Relaxed structures: amorphous Al60Si40 oxide

A learned potential made each cell by melting and quenching, and set its density. DFT then relaxed only the atoms.

A cell of the glass (Al18O51Si12), relaxed in r2SCAN:
81
Lattice="10.1668 0 0 0 10.1668 0 0 0 10.1668" pbc="T T T"
O 2.251 3.532 0.501
Al 6.402 4.638 0.592
O 7.525 8.073 0.631
Al 9.266 8.38 1.016
O 6.864 0.994 1.064
O 5.493 6.21 1.122
O 0.069 2.47 1.258
Si 1.369 3.205 1.893
Al 6.188 7.649 1.86
O 4.661 8.542 1.933
O 6.829 4.221 2.231
O 2.612 6.774 2.205
O 9.283 9.73 2.21
O 0.038 7.429 2.324
O 0.947 4.716 2.407
Al 7.827 0.69 2.481
Si 1.175 6.281 2.81
O 2.034 2.185 2.902
Si 3.47 8.037 2.871
O 2.272 9.169 3.09
O 8.199 2.178 3.23
O 7.153 7.403 3.285
Si 7.114 3.316 3.514
Al 0.046 8.967 3.574
O 6.905 9.965 3.617
Al 2.355 0.686 3.751
O 5.701 2.825 4.158
O 4.152 7.378 4.191
Si 7.283 8.616 4.344
O 1.113 6.525 4.398
O 3.838 0.92 4.546
O 0.767 0.155 4.598
O 7.924 4.093 4.786
O 8.897 8.723 4.908
Si 4.53 2.259 5.131
O 3.399 3.384 5.436
Si 5.053 7.22 5.526
O 6.247 8.343 5.565
O 5.804 5.823 5.808
Al 0.36 5.934 5.84
O 8.82 6.408 5.825
O 9.177 1.645 6.032
Al 9.053 3.338 6.007
O 0.537 4.163 6.037
Al 7.437 5.355 5.973
Si 0.314 0.732 6.102
Al 2.069 3.236 6.509
O 1.58 1.566 6.604
O 5.222 1.878 6.565
O 3.947 7.46 6.697
Al 9.16 8.018 6.731
O 0.606 7.077 7.177
O 0.092 9.633 7.161
O 8.173 4.272 7.255
O 4.703 9.717 7.745
O 7.919 7.944 7.92
Si 5.177 1.078 7.951
Si 4.005 8.331 8.039
O 2.475 3.806 8.139
O 6.673 1.071 8.537
O 2.461 8.531 8.588
Al 1.049 9.64 8.726
Al 1.08 7.03 8.919
O 10.118 3.252 8.991
Al 8.631 4.484 8.975
O 4.21 1.703 9.061
O 4.997 7.438 9.072
Al 7.003 7.345 9.215
Al 1.337 4.482 9.345
O 10.141 5.617 9.317
Al 3.583 3.21 9.422
O 1.295 0.965 9.52
O 7.372 5.648 9.557
O 2.455 6.044 9.577
O 8.912 1.005 9.674
O 0.214 8.403 9.77
Si 7.394 1.602 9.866
Si 0.055 1.896 9.906
O 7.494 3.256 9.891
O 4.77 4.409 9.862
Al 4.186 6.105 10.09

A cell of the glass (Al18O51Si12), relaxed in r2SCAN:
81
Lattice="10.1668 0 0 0 10.1668 0 0 0 10.1668" pbc="T T T"
O 1.311 8.41 0.018
O 0.554 0.491 0.29
Al 4.643 9.391 0.412
O 8.875 8.484 0.673
Al 3.099 3.749 0.781
O 4.178 7.792 0.896
Al 7.248 7.868 0.864
Si 0.126 9.165 0.895
Al 0.185 2.444 1.243
O 3.95 5.131 1.35
O 3.702 2.304 1.465
O 1.439 3.721 1.525
Si 3.807 6.605 1.926
O 4.833 0.063 1.968
O 7.322 6.299 2.061
O 9.019 3.321 2.337
O 2.183 6.599 2.398
O 6.671 8.545 2.513
O 0.478 8.975 2.475
Si 3.953 1.294 2.66
Al 1.261 4.979 2.723
O 0.109 1.329 2.777
Al 8.259 4.913 2.855
O 9.918 5.952 2.915
O 7.651 0.921 2.979
O 4.834 6.756 3.215
Si 6.417 7.079 3.235
Al 6.182 0.026 3.333
Si 8.82 1.944 3.306
Al 0.84 7.417 3.281
O 2.671 0.67 3.359
O 6.885 4.133 3.576
O 5.179 1.695 3.7
Al 1.133 0.035 3.802
O 1.76 4.766 4.308
Al 5.683 3.274 4.451
O 7.166 6.862 4.637
O 1.454 8.393 4.585
O 8.989 2.288 4.836
O 4.155 3.873 4.932
O 5.809 9.437 4.9
Si 2.636 4.004 5.406
O 8.814 4.95 5.438
O 0.466 0.25 5.553
O 1.901 2.612 5.717
Si 8.294 6.439 5.738
O 9.44 7.549 5.83
Al 8.327 3.361 5.986
O 6.547 3.163 6.069
Al 0.573 8.699 6.086
Si 5.364 9.353 6.44
Al 0.736 1.711 6.541
O 3.92 10.126 6.678
O 2.62 4.878 6.781
O 5.283 7.89 7.141
O 7.546 6.324 7.2
O 9.392 2.505 7.301
O 6.363 0.078 7.41
Al 5.801 3.367 7.673
O 1.236 8.698 7.734
Si 3.575 0.954 7.901
O 1.888 1.136 7.929
O 4.547 2.201 7.987
O 5.004 5.035 8.001
Al 5.962 6.58 8.033
Si 3.282 5.052 8.226
O 8.376 8.784 8.222
O 7.32 3.454 8.541
Al 8.495 7.083 8.579
Si 7.293 9.864 8.675
Si 8.602 2.511 8.808
O 10.01 6.374 8.798
O 2.862 6.499 8.766
Al 1.306 7.229 8.812
Al 1.627 9.914 9.101
O 8.052 1.027 9.164
O 2.915 3.885 9.249
O 3.504 10.154 9.341
O 6.965 6.846 9.54
O 9.641 2.934 9.916
O 6.339 9.317 9.967

A cell of the glass (Al18O51Si12), relaxed in r2SCAN:
81
Lattice="10.1668 0 0 0 10.1668 0 0 0 10.1668" pbc="T T T"
O 7.558 6.629 0.007
O 1.196 3.507 0.1
Al 6.654 0.553 0.237
O 4.023 8.154 0.255
O 4.87 0.652 0.57
O 9.562 8.369 0.571
O 7.622 1.89 0.655
Si 4.066 2.028 0.754
O 7.048 9.148 0.802
Si 8.031 7.933 0.914
Al 8.443 3.245 1.259
O 4.884 3.182 1.433
O 2.369 6.38 1.397
Si 3.864 7.101 1.446
O 5.048 6.026 1.499
O 2.681 1.672 1.693
Al 1.388 2.983 1.719
O 7.452 4.448 2.222
Al 5.57 4.555 2.237
O 10.044 5.568 2.285
O 9.878 2.79 2.381
O 8.071 7.435 2.479
Si 1.463 5.704 2.582
O 2.013 4.188 2.774
Al 8.456 5.759 2.948
O 3.807 7.889 2.919
Al 2.835 0.757 3.267
O 1.868 9.422 3.68
O 4.467 0.702 3.757
O 6.754 9.33 3.797
O 5.112 4.574 3.904
O 1.62 6.701 3.865
Si 2.607 7.965 4
O 1.509 1.55 4.113
Al 0.252 2.808 4.163
Al 7.967 8.156 4.208
Si 5.825 0.254 4.486
O 8.078 6.289 4.602
Al 0.602 0.099 4.806
O 9.486 8.985 4.793
O 6.746 1.557 4.897
O 9.408 1.563 5.018
O 0.675 4.046 5.214
Si 4.874 5.15 5.346
O 5.454 6.709 5.52
O 3.047 8.103 5.529
Si 8.027 1.603 5.896
O 5.388 9.721 5.938
O 3.454 4.927 6.014
Al 7.268 6.289 6.199
Al 4.592 8.091 6.21
O 7.566 8.096 6.249
Al 1.967 4.038 6.341
O 6.194 4.651 6.295
Al 9.216 9.014 6.589
O 0.864 9.86 6.586
O 8.058 0.253 6.81
O 7.952 2.884 6.891
O 2.624 2.474 7.017
Al 6.604 9.332 7.284
O 5.471 2.353 7.372
Si 6.541 3.509 7.439
O 8.121 5.822 7.675
Al 3.975 1.722 7.801
O 5.218 8.125 7.834
O 1.159 4.221 7.93
O 3.356 0.032 8.072
Si 1.642 10.08 8.062
O 9.269 8.417 8.178
Al 1.791 2.735 8.716
O 6.131 0.021 8.756
O 1.005 1.194 8.759
O 6.545 4.272 8.886
O 1.495 8.796 9.015
Si 7.743 5.374 9.166
Al 4.618 9.182 9.189
Si 0.123 7.986 9.334
O 3.486 2.415 9.42
Al 0.378 4.8 9.375
O 0.475 6.454 9.368
O 8.874 4.373 9.923

A cell of the glass (Al18O51Si12), relaxed in r2SCAN:
81
Lattice="10.1668 0 0 0 10.1668 0 0 0 10.1668" pbc="T T T"
O 3.442 9.39 0.011
O 8.279 3.979 0.188
O 3.929 5.985 0.263
Si 8.078 5.596 0.45
O 6.489 5.818 0.659
O 4.686 1.402 0.819
Si 8.716 2.537 0.817
O 1.285 5.066 1.034
Al 1.359 3.334 1.311
O 7.547 1.671 1.511
Al 4.227 9.963 1.512
O 8.909 6.024 1.75
O 9.996 2.726 1.78
O 5.964 9.352 2.082
Al 4.322 2.462 2.224
Al 0.337 5.836 2.342
O 2.7 3.233 2.439
Al 7.451 0.238 2.486
O 3.621 8.313 2.663
O 1.143 7.216 2.949
O 3.756 0.918 3.01
O 9.099 10.046 3.018
Al 5.328 8.071 3.165
O 5.432 3.448 3.302
O 6.024 6.5 3.44
Si 2.24 8.163 3.534
O 1.606 9.732 3.492
O 0.577 4.539 3.696
Al 2.332 4.036 4.046
O 6.773 0.765 4.113
Al 5.101 5.109 4.089
Si 0.05 10.024 4.139
O 8.165 3.296 4.227
O 3.418 5.337 4.191
Al 2.562 1.001 4.376
Al 6.606 2.567 4.435
O 7.428 8.427 4.554
Si 9.343 4.308 4.698
O 8.776 5.806 4.732
O 0.609 1.277 4.836
O 5.026 8.907 4.765
Al 7.317 6.686 4.866
O 2.835 2.685 5.117
Si 6.48 9.607 5.091
O 2.422 7.98 5.191
O 10.11 9.036 5.377
O 5.956 5.582 5.663
O 5.652 2.559 5.848
O 3.436 0.387 5.857
O 10 3.695 6.029
Al 3.751 8.776 6.213
Al 4.119 2.004 6.295
Al 10.054 2.008 6.368
Al 1.003 8.208 6.471
O 6.455 9.996 6.625
O 8.697 1.13 6.981
O 7.358 7.02 6.982
O 4.714 7.569 7.036
Si 5.796 6.408 7.1
O 9.987 7.407 7.414
O 2.361 8.784 7.579
Si 7.524 0.344 7.78
O 1.055 1.945 7.77
O 3.904 2.241 8.068
Si 8.541 7.546 8.074
O 5.621 5.458 8.361
O 8.117 9.102 8.42
Al 2.386 3.058 8.477
O 2.24 4.714 8.579
O 6.59 1.21 8.769
Si 0.641 1.319 9.271
O 8.468 6.537 9.338
Si 2.213 8.848 9.285
Al 5.226 2.066 9.415
O 0.989 9.954 9.423
O 9.317 1.659 9.707
O 1.655 7.437 9.737
Si 5.248 5.245 9.949
Al 2.28 5.845 9.893
O 1.751 2.325 10.043
O 5.12 3.65 10.148

A cell of the glass (Al18O51Si12), relaxed in r2SCAN:
81
Lattice="10.1668 0 0 0 10.1668 0 0 0 10.1668" pbc="T T T"
Al 8.071 8.877 0.041
O 9.53 7.813 0.28
O 9.015 0.316 0.362
O 5.064 4.041 1.011
Si 1.09 5.059 1.246
Si 3.398 7.147 1.318
O 8.837 3.06 1.366
O 1.508 3.579 1.649
O 7.532 8.024 1.621
Al 9.011 1.406 1.772
O 2.179 6.175 1.79
O 4.941 6.749 1.76
O 3.072 8.636 1.833
Al 9.141 7.321 1.9
O 9.655 5.535 2.032
O 6.375 2.137 2.339
O 3.167 1.131 2.368
Si 5.798 3.611 2.444
Si 8.662 4.178 2.49
O 7.09 4.642 2.613
Al 6.073 7.87 2.61
O 5.338 9.591 2.603
O 0.387 1.092 2.695
Al 1.813 2.199 2.708
Si 3.662 9.829 2.829
O 8.181 0.34 2.966
Al 6.461 0.701 3.27
O 9.906 8.151 3.262
O 4.64 3.609 3.552
Al 9.746 9.964 3.692
O 9.292 3.697 3.858
O 2.003 3.222 4.239
O 6.525 7.519 4.19
O 3.363 9.583 4.367
Si 3.517 3.952 4.662
O 3.412 5.541 4.673
Al 0.135 7.262 4.813
O 6.019 0.94 4.892
Al 0.408 3.946 4.993
O 0.781 5.653 5.07
O 1.582 7.946 5.441
O 9.943 10.122 5.358
Al 2.461 6.4 5.822
Al 7.12 7.542 5.775
O 8.927 7.616 5.79
Al 2.808 9.133 5.958
O 3.82 3.331 6.106
Si 6.627 0.674 6.326
O 7.289 9.32 6.344
O 10.001 3.301 6.469
Al 9.084 9.242 6.541
O 7.803 1.731 6.665
O 3.59 7.728 6.783
O 6.678 6.357 6.939
O 2.508 0.298 7.042
Si 8.75 2.869 7.371
O 2.571 5.48 7.418
O 5.515 0.605 7.482
Al 3.424 3.95 7.647
O 7.802 4.087 7.855
Si 7.554 5.694 8.129
O 8.97 6.433 8.197
O 9.296 9.576 8.245
Al 2.936 7.056 8.283
Si 2.703 0.759 8.55
O 1.445 7.776 8.604
O 9.391 2.096 8.661
O 3.22 2.385 8.736
O 4.645 4.421 8.829
Si 5.481 0.239 9.071
Si 9.873 0.645 9.117
Al 0.144 6.833 9.163
O 3.88 10.045 9.296
O 1.299 0.665 9.388
O 6.537 9.277 9.509
O 6.798 5.925 9.569
Al 4.686 2.931 9.772
O 5.746 1.618 9.859
O 0.774 5.356 9.905
O 3.755 6.765 9.876
Al 5.217 5.6 10.126

A cell of the glass (Al18O51Si12), relaxed in r2SCAN:
81
Lattice="10.1668 0 0 0 10.1668 0 0 0 10.1668" pbc="T T T"
Si 4.682 0.809 0.03
O 8.297 1.167 0.018
Si 0.616 2.627 0.21
O 4.4 7.125 0.166
O 1.25 7.359 0.181
O 5.502 2.239 0.433
Si 9.287 0.069 0.585
O 9.689 3.717 0.609
Al 8.474 4.948 0.637
O 2.067 3.098 0.684
O 0.311 1.158 1.252
O 4.339 0.11 1.391
O 9.068 6.466 1.509
O 7.173 3.997 1.606
O 8.613 9.196 1.607
Al 0.693 6.822 1.723
Si 4.635 6.773 1.712
Al 5.313 3.616 1.831
O 4.239 5.073 1.8
O 6.237 7.021 1.984
Al 7.846 7.664 2.128
Al 2.555 3.912 2.155
O 1.372 5.32 2.441
O 3.924 2.688 2.575
O 3.643 7.573 2.712
Al 3.986 0.933 2.895
Al 0.905 1.233 3.044
O 0.886 8.078 3.025
Si 7.62 3.794 3.22
O 2.386 0.229 3.278
O 1.182 2.978 3.353
O 5.998 4.019 3.644
O 8.76 4.843 3.586
O 8.162 2.376 3.653
Al 0.321 4.549 3.702
Al 2.553 8.548 3.671
O 8.143 7.986 3.881
O 9.832 0.389 4.015
O 5.123 0.467 4.131
Al 9.768 8.764 4.106
O 5.845 6.373 4.837
Al 8.781 1.495 5.046
Si 5.313 4.878 4.952
O 3.702 4.754 5.076
O 0.68 5.379 5.211
Al 7.178 7.372 5.264
O 2.935 8.521 5.399
Si 5.909 0.217 5.477
O 0.101 8.278 5.641
O 7.269 0.987 5.738
O 6.328 8.846 5.996
O 6.115 4.115 6.126
Al 2.242 4.965 6.05
O 9.888 2.084 6.248
Al 0.013 6.731 6.335
O 8.274 6.564 6.413
O 4.816 0.368 6.814
O 2.21 1.296 6.873
O 2.08 6.504 6.894
Si 2.752 7.986 6.902
O 1.624 3.778 7.112
Si 0.953 2.336 7.25
Si 3.66 1.396 7.541
O 4.322 2.837 7.474
Si 5.649 3.78 7.635
O 4.248 7.934 7.677
Al 5.67 9.08 7.752
O 1.832 8.73 8.031
Al 8.093 6.722 8.191
O 9.867 7.174 8.175
O 6.835 2.94 8.298
O 5.134 5.122 8.337
O 6.61 7.715 8.443
O 0.557 2.125 8.84
Al 5.09 6.744 8.834
O 3.506 0.935 9.099
Si 0.713 8.155 9.066
O 5.903 0.179 9.204
O 7.857 5.507 9.337
Al 6.899 1.758 9.493
O 10 9.433 9.55
